Relaxed surfaces of AcPd2 (I4/mmm)

Miller indices refer to the conventional cell with roughly a = 4.3 Å, c = 14.9 Å. A slab's termination, or an adsorbate's site, needn't be the most stable one. Unless it was free, the lattice is the bulk crystal's, which may come from another functional.

A (001) slab (2 Ac and 4 Pd atoms), relaxed in RPBE:
6
Lattice="4.4138 0 0 0 4.4138 0 0 0 20.3605" pbc="T T F"
Ac 0 0 7.935
Pd 2.207 2.207 8.376
Pd 2.207 0 10.18
Pd 0 2.207 10.18
Pd 2.207 2.207 11.984
Ac 0 0 12.425

A (001) slab with H added as an adsorbate (4 Ac, 1 H and 8 Pd atoms), relaxed in RPBE with the first 8 atoms held:
13
Lattice="4.4138 4.4138 0 -4.4138 4.4138 0 0 0 20.3605" pbc="T T F"
Ac 0 0 6.685
Ac 0 4.414 6.685
Pd -2.207 2.207 7.126
Pd 2.207 2.207 7.126
Pd 0 2.207 8.93
Pd -2.207 4.414 8.93
Pd 2.207 4.414 8.93
Pd 0 6.621 8.93
Pd -2.207 2.207 10.708
Pd -2.201 6.615 10.826
Ac -0.001 0.001 11.182
Ac 0.005 4.409 11.183
H 2.136 2.278 12.476

A (001) slab with CO added as an adsorbate (4 Ac, 1 C, 1 O and 8 Pd atoms), relaxed in RPBE with the first 8 atoms held:
14
Lattice="4.4138 4.4138 0 -4.4138 4.4138 0 0 0 20.3605" pbc="T T F"
Ac 0 0 6.685
Ac 0 4.414 6.685
Pd -2.207 2.207 7.126
Pd 2.207 2.207 7.126
Pd 0 2.207 8.93
Pd -2.207 4.414 8.93
Pd 2.207 4.414 8.93
Pd 0 6.621 8.93
Pd -2.207 2.207 10.714
Pd 2.207 2.207 10.785
Ac 0 0 11.139
Ac -0.001 4.415 11.138
C 2.206 2.213 12.687
O 2.203 2.221 13.869
